Relaxed surfaces of HfSBr (Pmmn)

Miller indices refer to the conventional cell with roughly a = 3.7 Å, b = 5.0 Å, c = 8.7 Å. A slab's termination, or an adsorbate's site, needn't be the most stable one. Unless it was free, the lattice is the bulk crystal's, which may come from another functional.

A (001) slab (2 Br, 2 Hf and 2 S atoms), relaxed in r2SCAN:
6
Lattice="3.6491 0 0 0 5.004 0 0 0 20.5442" pbc="T T F"
Br 2.737 1.251 7.473
S 0.912 3.753 9.285
Hf 0.912 1.251 9.475
Hf 2.737 3.753 11.069
S 2.737 1.251 11.26
Br 0.912 3.753 13.071

A (001) slab with H added as an adsorbate (4 Br, 1 H, 4 Hf and 4 S atoms), relaxed in r2SCAN with the first 6 atoms held:
13
Lattice="3.6491 5.004 0 -3.6491 5.004 0 0 0 20.5442" pbc="T T F"
Br -0.912 1.251 6.223
Br -0.912 6.255 6.223
S -2.737 3.753 8.035
S 0.912 3.753 8.035
Hf 0.912 1.251 8.225
Hf 0.912 6.255 8.225
H 0.912 2.407 9.873
Hf -0.766 3.49 9.903
Hf -1.059 8.494 9.903
S -0.821 6.005 10.033
S 2.645 6.005 10.033
Br 0.912 8.615 11.793
Br 0.912 3.631 12.059

A (001) slab with N added as an adsorbate (4 Br, 4 Hf, 1 N and 4 S atoms), relaxed in r2SCAN with the first 6 atoms held:
13
Lattice="3.6491 5.004 0 -3.6491 5.004 0 0 0 20.5442" pbc="T T F"
Br -0.912 1.251 6.223
Br -0.912 6.255 6.223
S -2.737 3.753 8.035
S 0.912 3.753 8.035
Hf 0.912 1.251 8.225
Hf 0.912 6.255 8.225
S -0.691 1.557 9.961
S -1.134 6.561 9.961
Hf -0.703 4.05 10.078
Hf 2.528 4.05 10.078
N 0.913 5.185 10.118
Br -2.737 3.953 11.875
Br 0.912 3.28 12.255

A (001) slab (4 Br, 4 Hf and 4 S atoms), relaxed in r2SCAN with the first 6 atoms held:
12
Lattice="3.6491 5.004 0 -3.6491 5.004 0 0 0 20.5442" pbc="T T F"
Br -0.912 1.251 6.223
Br -0.912 6.255 6.223
S -2.737 3.753 8.035
S 0.912 3.753 8.035
Hf 0.912 1.251 8.225
Hf 0.912 6.255 8.225
Hf -0.912 3.753 9.823
Hf 2.737 3.753 9.822
S -0.912 1.251 10.008
S -0.912 6.255 10.008
Br -2.737 3.753 11.823
Br 0.912 3.754 11.824

A (001) slab (4 Br, 4 Hf and 4 S atoms), relaxed in r2SCAN:
12
Lattice="3.6491 0 0 0 5.004 0 0 0 28.2415" pbc="T T F"
Br 2.737 1.251 7.267
S 0.912 3.753 9.077
Hf 0.912 1.251 9.27
Hf 2.737 3.753 10.861
S 2.737 1.251 11.055
Br 0.912 3.753 12.861
Br 2.737 1.251 15.38
S 0.912 3.753 17.187
Hf 0.912 1.251 17.381
Hf 2.737 3.753 18.972
S 2.737 1.251 19.165
Br 0.912 3.753 20.974

A (001) slab with H added as an adsorbate (8 Br, 1 H, 8 Hf and 8 S atoms), relaxed in r2SCAN with the first 12 atoms held:
25
Lattice="3.6491 5.004 0 -3.6491 5.004 0 0 0 28.2415" pbc="T T F"
Br -0.912 1.251 6.017
Br -0.912 6.255 6.017
S -2.737 3.753 7.827
S 0.912 3.753 7.827
Hf 0.912 1.251 8.02
Hf 0.912 6.255 8.02
Hf -0.912 3.753 9.611
Hf 2.737 3.753 9.611
S -0.912 1.251 9.805
S -0.912 6.255 9.805
Br -2.737 3.753 11.611
Br 0.912 3.753 11.611
Br -0.894 1.243 14.145
Br -0.954 6.246 14.145
S 0.9 8.758 15.704
S 0.9 3.788 16.117
Hf 0.9 6.362 16.084
Hf -2.749 6.162 16.213
H -2.75 4.928 17.741
Hf -1.105 3.908 17.793
Hf -0.745 8.912 17.793
S -1.02 1.411 17.936
S -0.829 6.415 17.936
Br 0.9 3.843 19.673
Br -2.75 3.774 19.974

A (001) slab (2 Br, 2 Hf and 2 S atoms), relaxed in RPBE:
6
Lattice="3.6491 0 0 0 5.004 0 0 0 20.5658" pbc="T T F"
Br 2.737 1.251 7.422
S 0.912 3.753 9.269
Hf 0.912 1.251 9.47
Hf 2.737 3.753 11.096
S 2.737 1.251 11.297
Br 0.912 3.753 13.144

A (001) slab with H added as an adsorbate (4 Br, 1 H, 4 Hf and 4 S atoms), relaxed in RPBE with the first 6 atoms held:
13
Lattice="3.6491 5.004 0 -3.6491 5.004 0 0 0 20.5658" pbc="T T F"
Br -0.912 1.251 6.172
Br -0.912 6.255 6.172
S -2.737 3.753 8.019
S 0.912 3.753 8.019
Hf 0.912 1.251 8.22
Hf 0.912 6.255 8.22
H 0.912 2.427 9.908
Hf -0.767 3.505 9.934
Hf -1.058 8.509 9.934
S -0.819 6.015 10.071
S 2.644 6.015 10.071
Br 0.912 8.614 11.87
Br 0.912 3.631 12.14

A (001) slab with Cl added as an adsorbate (4 Br, 1 Cl, 4 Hf and 4 S atoms), relaxed in r2SCAN with the first 6 atoms held:
13
Lattice="3.6491 5.004 0 -3.6491 5.004 0 0 0 20.5442" pbc="T T F"
Br -0.912 1.251 6.223
Br -0.912 6.255 6.223
S -2.737 3.753 8.035
S 0.912 3.753 8.035
Hf 0.912 1.251 8.225
Hf 0.912 6.255 8.225
S -0.909 1.271 9.829
Hf -0.856 8.75 9.774
S -0.898 6.125 9.988
Hf -0.422 3.56 10.669
Br 0.891 8.713 11.85
Br 1.389 4.729 12.044
Cl -0.012 2.089 12.564

A (001) slab with Cl added as an adsorbate (4 Br, 1 Cl, 4 Hf and 4 S atoms), relaxed in r2SCAN with the first 6 atoms held:
13
Lattice="3.6491 5.004 0 -3.6491 5.004 0 0 0 20.5442" pbc="T T F"
Br -0.912 1.251 6.223
Br -0.912 6.255 6.223
S -2.737 3.753 8.035
S 0.912 3.753 8.035
Hf 0.912 1.251 8.225
Hf 0.912 6.255 8.225
Hf -0.913 3.764 9.852
Hf -0.912 8.746 9.851
S -0.912 1.252 9.995
S -0.912 6.255 10
Br -2.738 3.754 11.753
Br 0.913 3.754 11.752
Cl -0.912 6.256 12.95

A (001) slab with N added as an adsorbate (4 Br, 4 Hf, 1 N and 4 S atoms), relaxed in RPBE with the first 6 atoms held:
13
Lattice="3.6491 5.004 0 -3.6491 5.004 0 0 0 20.5658" pbc="T T F"
Br -0.912 1.251 6.172
Br -0.912 6.255 6.172
S -2.737 3.753 8.019
S 0.912 3.753 8.019
Hf 0.912 1.251 8.22
Hf 0.912 6.255 8.22
S -0.686 1.547 9.996
S -1.138 6.55 9.996
Hf -0.717 4.035 10.106
Hf 2.544 4.034 10.104
N 0.914 5.168 10.151
Br -2.737 3.944 11.963
Br 0.911 3.273 12.342

A (001) slab (4 Br, 4 Hf and 4 S atoms), relaxed in RPBE with the first 6 atoms held:
12
Lattice="3.6491 5.004 0 -3.6491 5.004 0 0 0 20.5658" pbc="T T F"
Br -0.912 1.251 6.172
Br -0.912 6.255 6.172
S -2.737 3.753 8.019
S 0.912 3.753 8.019
Hf 0.912 1.251 8.22
Hf 0.912 6.255 8.22
Hf -0.913 3.765 9.849
Hf 2.738 3.764 9.846
S -0.909 1.264 10.042
S -0.915 6.268 10.042
Br -2.74 3.776 11.892
Br 0.915 3.769 11.897

A (001) slab with O added as an adsorbate (4 Br, 4 Hf, 1 O and 4 S atoms), relaxed in RPBE with the first 6 atoms held:
13
Lattice="3.6491 5.004 0 -3.6491 5.004 0 0 0 20.5658" pbc="T T F"
Br -0.912 1.251 6.172
Br -0.912 6.255 6.172
S -2.737 3.753 8.019
S 0.912 3.753 8.019
Hf 0.912 1.251 8.22
Hf 0.912 6.255 8.22
Hf -0.748 3.478 10.039
S -0.687 5.952 10.035
S 2.511 5.952 10.035
Hf -1.076 8.482 10.039
O 0.912 2.323 10.155
Br 0.912 8.614 11.915
Br 0.912 4.102 12.314

A (001) slab with CO added as an adsorbate (4 Br, 1 C, 4 Hf, 1 O and 4 S atoms), relaxed in RPBE with the first 6 atoms held:
14
Lattice="3.6491 5.004 0 -3.6491 5.004 0 0 0 20.5658" pbc="T T F"
Br -0.912 1.251 6.172
Br -0.912 6.255 6.172
S -2.737 3.753 8.019
S 0.912 3.753 8.019
Hf 0.912 1.251 8.22
Hf 0.912 6.255 8.22
Hf -0.912 3.752 9.845
Hf -0.912 8.755 9.844
S -0.912 6.253 10.042
S 2.737 6.254 10.042
Br 0.914 3.747 11.891
Br 0.912 8.753 11.892
O -1.036 6.763 15.27
C -1.111 5.682 15.622
